Relaxed crystal structures

BaBeGeO4 (P63), relaxed in r2SCAN:
{"group": "P6_3", "cell": {"a": 8.75, "c": 8.768}, "sites": [["Ba", "2a", 0, 0, 0.255], ["Ba", "2b", "1/3", "2/3", 0.2524], ["Ba", "2b", "2/3", "1/3", 0.2534], ["Be", "6c", 0.6673, 0.6666, 0.5715], ["Ge", "6c", 0.666, 0.9993, 0.4622], ["O", "6c", 0.7607, 0.8734, 0.5199], ["O", "6c", 0.445, 0.906, 0.5184], ["O", "6c", 0.7941, 0.2216, 0.515], ["O", "6c", 0.6689, 0.6643, 0.7616]]}

SrBeGeO4 (P63), relaxed in r2SCAN:
{"group": "P6_3", "cell": {"a": 8.63, "c": 8.31}, "sites": [["Sr", "2a", 0, 0, 0.255], ["Sr", "2b", "1/3", "2/3", 0.1923], ["Sr", "2b", "2/3", "1/3", 0.2287], ["Be", "6c", 0.6835, 0.667, 0.5563], ["Ge", "6c", 0.6576, 0.9827, 0.4449], ["O", "6c", 0.7663, 0.881, 0.5369], ["O", "6c", 0.4441, 0.9122, 0.5229], ["O", "6c", 0.7944, 0.2182, 0.4511], ["O", "6c", 0.7275, 0.6395, 0.7441]]}

BaBeGeO4 (P31c), relaxed in r2SCAN:
{"group": "P31c", "cell": {"a": 5.053, "c": 8.757}, "sites": [["Ba", "2a", 0, 0, 0.2536], ["Be", "2b", "1/3", "2/3", 0.0713], ["Ge", "2b", "1/3", "2/3", 0.4619], ["O", "2b", "1/3", "2/3", 0.2612], ["O", "6c", 0.6489, 0.6337, 0.5175]]}

RbAlGeO4 (P31c), relaxed in r2SCAN:
{"group": "P31c", "cell": {"a": 5.338, "c": 9.101}, "sites": [["Rb", "2a", 0, 0, 0.25], ["Al", "2b", "1/3", "2/3", 0.0603], ["Ge", "2b", "1/3", "2/3", 0.4431], ["O", "2b", "1/3", "2/3", 0.2515], ["O", "6c", 0.6186, 0.6188, 0.5012]]}

SrBeGeO4 (Cc), relaxed in r2SCAN:
{"group": "Cc", "cell": {"a": 5, "b": 8.541, "c": 8.325, "beta": 88.73}, "sites": [["Sr", "4a", 0, 0.0005, 0.25], ["Be", "4a", 0.538, 0.1929, 0.0851], ["Ge", "4a", 0.536, 0.154, 0.474], ["O", "4a", 0.6302, 0.2025, 0.2757], ["O", "4a", 0.6644, 0.9641, 0.5052], ["O", "4a", 0.7144, 0.2834, 0.5947], ["O", "4a", 0.1866, 0.1522, 0.5017]]}

BaBeGeO4 (Pna21), relaxed in r2SCAN:
{"group": "Pna2_1", "cell": {"a": 8.449, "b": 8.806, "c": 5.133}, "sites": [["Ba", "4a", 0.5031, 0.2411, 0.74], ["Be", "4a", 0.2004, 0.084, 0.2338], ["Ge", "4a", 0.3008, 0.4186, 0.2333], ["O", "4a", 0.0072, 0.0823, 0.2491], ["O", "4a", 0.2487, 0.2439, 0.0936], ["O", "4a", 0.2698, 0.0669, 0.5327], ["O", "4a", 0.2696, 0.9423, 0.0532]]}

BaBeGeO4 (P21/c), relaxed in r2SCAN:
{"group": "P2_1/n", "cell": {"a": 5.131, "b": 8.461, "c": 8.809, "beta": 89.41}, "sites": [["Ba", "4e", 0.7559, 0.5017, 0.2389], ["Be", "4e", 0.2409, 0.1992, 0.0874], ["Ge", "4e", 0.2418, 0.3001, 0.4218], ["O", "4e", 0.2487, 0.0061, 0.0822], ["O", "4e", 0.1024, 0.2446, 0.249], ["O", "4e", 0.5395, 0.2683, 0.0715], ["O", "4e", 0.0599, 0.2718, 0.9476]]}
